Relaxed structures: bilayer La2PBr2

The layers stand free in vacuum.

One layer alone (2 Br, 2 La and 1 P atoms), relaxed in r2SCAN+rVV10:
5
Lattice="4.2471 0 0 -2.1236 3.6781 0 0 0 32.4" pbc="T T F"
Br 2.124 1.226 17.718
La 0 2.452 19.593
P 0 0 21.235
La 2.124 1.226 22.876
Br 0 2.452 24.749
